Relaxed point defects in Y5La3Mg4Te4Se12 (Pm)

Each is one defect in a periodic cell, named by the atoms that it adds and removes. Nearby atoms may have rearranged, and its site needn't be the most stable one. Unless it was free, the lattice is the bulk crystal's, which may come from another functional.

Ca in place of one Y atom (CaLa6Mg8Se24Te8Y9, charge -1), loosely relaxed in r2SCAN:
56
Lattice="0.0075 8.4477 -6.9685 0.0075 -8.4477 -6.9685 -14.8735 0 -0.0099" pbc="T T T"
La -3.753 0.007 -13.658
Se -1.132 -0.051 -12.335
Se -5.024 -2.229 -12.017
Se -8.683 0 -12.036
Se -5.014 2.229 -12.007
Y -11.234 0.03 -10.755
Y -7.47 -2.107 -10.469
Y -7.466 2.109 -10.471
La -3.605 -4.241 -10.157
La -3.581 4.221 -10.17
Mg -1.351 -0.02 -9.825
Se -9.94 -1.953 -8.976
Se -9.926 1.952 -8.955
Se -6.33 -4.229 -8.884
Se -6.313 4.225 -8.889
Te -13.617 0.008 -8.82
Se -13.68 -4.171 -8.566
Te -6.311 -0.001 -8.638
Se -2.393 -1.997 -8.516
Se -2.39 1.978 -8.531
Se -13.712 4.219 -8.533
Se -2.4 6.443 -8.521
Mg -8.932 -0.015 -7.61
La -11.064 -4.247 -7.284
La -11.049 4.227 -7.284
Ca -14.817 -6.35 -6.97
Y -14.801 -2.116 -6.97
Y -14.807 2.088 -6.976
Y -14.817 6.383 -6.971
La -3.766 -0.006 -6.678
Mg -6.028 4.232 -6.351
Mg -6.014 -4.225 -6.348
Se -12.352 -2.184 -5.391
Se -1.096 0.005 -5.4
Se -12.37 2.194 -5.378
Se -12.366 6.274 -5.388
Se -12.291 -6.233 -5.326
Te -8.603 -4.22 -5.316
Te -8.618 4.22 -5.302
Te -1.096 4.213 -5.171
Te -1.103 -4.183 -5.121
Se -8.701 -0.005 -5.066
Se -5.034 2.225 -5.063
Se -5.017 -2.229 -5.041
Mg -13.376 -4.222 -4.112
Mg -13.37 4.242 -4.105
Y -11.264 -0.008 -3.777
Y -7.475 -2.106 -3.505
Y -7.476 2.094 -3.504
Mg -1.36 -0.015 -2.856
Se -9.953 -1.961 -2.012
Se -9.954 1.946 -2.016
Te -13.632 -0.035 -1.886
Te -6.344 -0.009 -1.657
Se -2.481 1.947 -1.622
Mg -8.961 -0.005 -0.645

Ca in place of one Y atom (CaLa6Mg8Se24Te8Y9, charge +1), loosely relaxed in r2SCAN:
56
Lattice="0.0075 8.4477 -6.9685 0.0075 -8.4477 -6.9685 -14.8735 0 -0.0099" pbc="T T T"
La -3.744 -0.012 -13.714
Se -1.056 0.045 -12.386
Se -4.978 -2.181 -11.984
Se -8.508 0.023 -12.046
Ca -11.19 -0.16 -11.062
Y -7.04 2.003 -10.687
Y -7.48 -2.124 -10.475
La -3.577 4.428 -10.187
La -3.591 -4.149 -10.098
Mg -1.494 0.263 -9.948
Se -9.975 -2.225 -9.118
Se -6.316 -4.244 -8.905
Se -6.273 4.144 -8.929
Te -13.35 0.137 -8.725
Se -2.127 -1.803 -8.61
Se -13.761 4.217 -8.555
Se -2.37 -6.38 -8.51
Se -13.723 -4.109 -8.493
Te -6.631 0.055 -8.475
Se -11.054 1.37 -8.542
Se -2.419 2.122 -8.527
Mg -9.293 -0.374 -7.535
La -11.017 -4.33 -7.303
La -11.156 4.194 -7.154
Y -14.782 -6.28 -6.971
Y -14.802 6.383 -7.021
Y -0.02 2.186 -6.876
Y -14.72 -2.036 -6.819
La -3.839 0.04 -6.77
Mg -6.06 -4.159 -6.386
Mg -5.919 4.238 -6.37
Se -12.395 -6.227 -5.406
Se -12.26 -2.164 -5.369
Se -1.18 0.053 -5.403
Te -8.535 4.179 -5.409
Se -12.483 6.13 -5.418
Se -4.764 -6.098 -5.168
Te -8.613 -4.381 -5.204
Se -12.518 2.177 -5.225
Te -1.208 4.319 -5.196
Te -1.061 -4.161 -5.128
Se -5.077 -2.161 -5.107
Se -8.72 -0.07 -5.056
Se -4.918 2.264 -5.033
Mg -13.303 -4.206 -4.108
Mg -13.525 4.216 -4.041
Y -11.204 -0.005 -3.699
Y -7.427 2.06 -3.564
Y -7.529 -2.164 -3.472
Mg -1.317 0.148 -2.876
Se -9.852 1.906 -2.002
Se -9.959 -2.013 -1.926
Te -13.607 0.058 -1.838
Te -6.253 -0.053 -1.74
Se -2.341 -1.879 -1.619
Mg -8.835 -0.049 -0.64

Ca in place of one Y atom (CaLa6Mg8Se24Te8Y9, charge +3), loosely relaxed in r2SCAN:
56
Lattice="0.0075 8.4477 -6.9685 0.0075 -8.4477 -6.9685 -14.8735 0 -0.0099" pbc="T T T"
La -3.789 -0.089 -13.673
Se -1.09 0.041 -12.39
Se -8.717 -0.136 -12.042
Se -5 2.144 -11.999
Y -7.33 -2.186 -10.509
Y -11.039 -0.435 -10.496
Y -7.476 1.98 -10.478
La -3.597 -4.281 -10.138
La -3.665 4.119 -10.126
Mg -1.528 -0.044 -9.891
Te -13.664 0.189 -9.039
Se -9.97 1.77 -8.975
Se -6.361 4.12 -8.893
Se -6.275 -4.256 -8.844
Se -9.729 -2.16 -8.848
Se -13.683 -4.15 -8.665
Te -6.23 -0.068 -8.662
Se -2.356 -2.043 -8.489
Se -2.438 1.928 -8.511
Se -13.683 4.263 -8.461
Se -2.379 6.36 -8.545
Mg -8.814 -0.075 -7.556
La -10.983 4.124 -7.311
Ca -0.065 -6.303 -7.177
La -11.151 -4.201 -7.217
Y -14.713 -2.001 -7.167
Y -14.859 2.154 -6.995
Y -14.8 6.394 -6.957
La -3.791 -0.068 -6.621
Mg -6.027 4.066 -6.351
Mg -6.027 -4.312 -6.319
Se -12.163 -1.703 -5.759
Se -12.306 6.326 -5.466
Se -1.048 -0.042 -5.446
Se -12.43 2.245 -5.444
Te -8.661 -4.358 -5.293
Te -8.608 4.113 -5.242
Te -1.131 4.267 -5.186
Se -4.983 6.091 -5.102
Se -5.008 -2.328 -4.996
Se -8.545 0.016 -5.03
Se -5.028 2.126 -4.963
Se -13.149 -5.346 -4.937
Te -0.523 -4.048 -4.901
Mg -13.36 4.312 -4.197
Y -11.115 0.266 -3.892
Mg -12.974 -2.797 -3.547
Y -7.513 -2.195 -3.52
Y -7.42 2.039 -3.347
Mg -1.471 -0.091 -2.92
Se -10.203 -2.048 -2.232
Te -13.627 -0.151 -2.096
Se -9.969 1.946 -1.886
Se -2.532 1.86 -1.653
Te -6.468 -0.194 -1.533
Mg -9.157 -0.176 -0.66

Ca in place of one Y atom (CaLa6Mg8Se24Te8Y9, charge +2, atomic moments summing to 0.6 μB), loosely relaxed in r2SCAN:
56
Lattice="0.0075 8.4477 -6.9685 0.0075 -8.4477 -6.9685 -14.8735 0 -0.0099" pbc="T T T"
La -3.79 -0.089 -13.69
Se -1.107 0.048 -12.397
Se -8.732 -0.126 -12.029
Se -4.988 2.144 -12.007
Y -7.342 -2.19 -10.511
Y -11.045 -0.431 -10.478
Y -7.479 1.996 -10.491
La -3.608 -4.276 -10.157
La -3.66 4.122 -10.136
Mg -1.493 -0.032 -9.896
Te -13.661 0.187 -9.021
Se -9.961 1.789 -8.97
Se -6.276 -4.258 -8.852
Se -6.348 4.124 -8.895
Se -9.738 -2.15 -8.824
Se -13.668 -4.15 -8.653
Te -6.248 -0.064 -8.673
Se -2.376 6.359 -8.554
Se -2.354 -2.037 -8.513
Se -2.418 1.941 -8.518
Se -13.687 4.261 -8.444
Mg -8.815 -0.058 -7.55
La -10.983 4.139 -7.297
Ca -0.069 -6.319 -7.2
La -11.155 -4.212 -7.185
Y -14.72 -2.004 -7.162
Y -14.855 2.15 -6.975
Y -14.81 6.396 -6.943
La -3.793 -0.062 -6.647
Mg -6.041 4.084 -6.353
Mg -6.016 -4.315 -6.327
Se -12.184 -1.725 -5.718
Se -1.064 -0.051 -5.451
Se -12.417 2.238 -5.427
Se -12.319 6.321 -5.434
Te -8.643 -4.343 -5.316
Te -8.616 4.122 -5.242
Te -1.117 4.259 -5.169
Se -4.994 6.105 -5.107
Se -13.159 -5.387 -4.953
Se -4.989 -2.327 -5.017
Se -8.566 0.004 -5.027
Se -5.026 2.136 -4.993
Te -0.538 -4.082 -4.924
Mg -13.355 4.298 -4.181
Y -11.126 0.242 -3.861
Mg -13.034 -2.84 -3.559
Y -7.501 -2.196 -3.525
Y -7.423 2.048 -3.375
Mg -1.453 -0.091 -2.924
Se -10.156 -2.045 -2.196
Te -13.633 -0.159 -2.075
Se -9.964 1.95 -1.883
Se -2.542 1.863 -1.674
Te -6.455 -0.171 -1.562
Mg -9.117 -0.162 -0.651
